Relaxed crystal structures

SmRh6As4 (P-6m2), relaxed in r2SCAN:
{"group": "P-6m2", "cell": {"a": 7.193, "c": 3.846}, "sites": [["Sm", "1a", 0, 0, 0], ["Rh", "3j", 0.5332, 0.4668, 0], ["Rh", "3k", 0.1982, 0.8018, 0.5], ["As", "1c", "1/3", "2/3", 0], ["As", "3k", 0.8097, 0.1903, 0.5]]}

Rh6InGe4 (P-6m2), relaxed in PBE:
{"group": "P-6m2", "cell": {"a": 7.357, "c": 3.662}, "sites": [["In", "1a", 0, 0, 0], ["Rh", "3j", 0.5338, 0.4662, 0], ["Rh", "3k", 0.1886, 0.8114, 0.5], ["Ge", "1c", "1/3", "2/3", 0], ["Ge", "3k", 0.8016, 0.1984, 0.5]]}

LaRh6ZnGe3 (P-6m2), relaxed in PBE:
{"group": "P-6m2", "cell": {"a": 7.238, "c": 3.906}, "sites": [["La", "1a", 0, 0, 0], ["Rh", "3j", 0.5359, 0.4641, 0], ["Rh", "3k", 0.1993, 0.8007, 0.5], ["Zn", "1c", "1/3", "2/3", 0], ["Ge", "3k", 0.7998, 0.2002, 0.5]]}

LaRh6GaGe3 (P-6m2), relaxed in r2SCAN:
{"group": "P-6m2", "cell": {"a": 7.184, "c": 3.878}, "sites": [["La", "1a", 0, 0, 0], ["Rh", "3j", 0.5344, 0.4656, 0], ["Rh", "3k", 0.2, 0.8, 0.5], ["Ga", "1c", "1/3", "2/3", 0], ["Ge", "3k", 0.7993, 0.2007, 0.5]]}

LaRh6InGe3 (P-6m2), relaxed in r2SCAN:
{"group": "P-6m2", "cell": {"a": 7.362, "c": 3.87}, "sites": [["La", "1a", 0, 0, 0], ["Rh", "3j", 0.5397, 0.4603, 0], ["Rh", "3k", 0.1894, 0.8106, 0.5], ["In", "1c", "1/3", "2/3", 0], ["Ge", "3k", 0.7982, 0.2018, 0.5]]}

LaRh6AlGe3 (P-6m2), relaxed in r2SCAN:
{"group": "P-6m2", "cell": {"a": 7.175, "c": 3.866}, "sites": [["La", "1a", 0, 0, 0], ["Rh", "3j", 0.5336, 0.4664, 0], ["Rh", "3k", 0.2012, 0.7988, 0.5], ["Al", "1c", "1/3", "2/3", 0], ["Ge", "3k", 0.7992, 0.2008, 0.5]]}

SmRh6ZnAs3 (P-6m2), relaxed in r2SCAN:
{"group": "P-6m2", "cell": {"a": 7.187, "c": 3.823}, "sites": [["Sm", "1a", 0, 0, 0], ["Rh", "3j", 0.5374, 0.4626, 0], ["Rh", "3k", 0.1968, 0.8032, 0.5], ["Zn", "1c", "1/3", "2/3", 0], ["As", "3k", 0.8074, 0.1926, 0.5]]}

AcRh6GaGe3 (P-6m2), relaxed in r2SCAN:
{"group": "P-6m2", "cell": {"a": 7.203, "c": 3.932}, "sites": [["Ac", "1a", 0, 0, 0], ["Rh", "3j", 0.5342, 0.4658, 0], ["Rh", "3k", 0.2015, 0.7985, 0.5], ["Ga", "1c", "1/3", "2/3", 0], ["Ge", "3k", 0.7966, 0.2034, 0.5]]}

AcRh6GaGe3 (Amm2), relaxed in r2SCAN:
{"group": "Amm2", "cell": {"a": 3.943, "b": 7.223, "c": 12.408}, "sites": [["Ac", "2a", 0, 0, 0], ["Rh", "2a", 0, 0, 0.5364], ["Rh", "4d", 0, 0.2043, 0.736], ["Rh", "2b", 0.5, 0, 0.2057], ["Rh", "4e", 0.5, 0.3052, 0.9031], ["Ge", "2a", 0, 0, 0.3367], ["Ga", "2b", 0.5, 0, 0.7963], ["Ge", "4e", 0.5, 0.3039, 0.1058]]}

LaRh6GaGe3 (Amm2), relaxed in r2SCAN:
{"group": "Amm2", "cell": {"a": 3.906, "b": 7.188, "c": 12.359}, "sites": [["La", "2a", 0, 0, 0], ["Rh", "2a", 0, 0, 0.536], ["Rh", "4d", 0, 0.2041, 0.7352], ["Rh", "2b", 0.5, 0, 0.204], ["Rh", "4e", 0.5, 0.3036, 0.9027], ["Ge", "2a", 0, 0, 0.3363], ["Ga", "2b", 0.5, 0, 0.7984], ["Ge", "4e", 0.5, 0.3007, 0.104]]}

AcRh6GaGe3 (I4mm), relaxed in r2SCAN:
{"group": "I4mm", "cell": {"a": 4.167, "c": 22.029}, "sites": [["Ac", "2a", 0, 0, 0], ["Ge", "2a", 0, 0, 0.5672], ["Rh", "4b", 0, 0.5, 0.1202], ["Ga", "2a", 0, 0, 0.1867], ["Rh", "4b", 0, 0.5, 0.25], ["Ge", "2a", 0, 0, 0.8102], ["Rh", "4b", 0, 0.5, 0.3774], ["Ge", "2a", 0, 0, 0.4319]]}
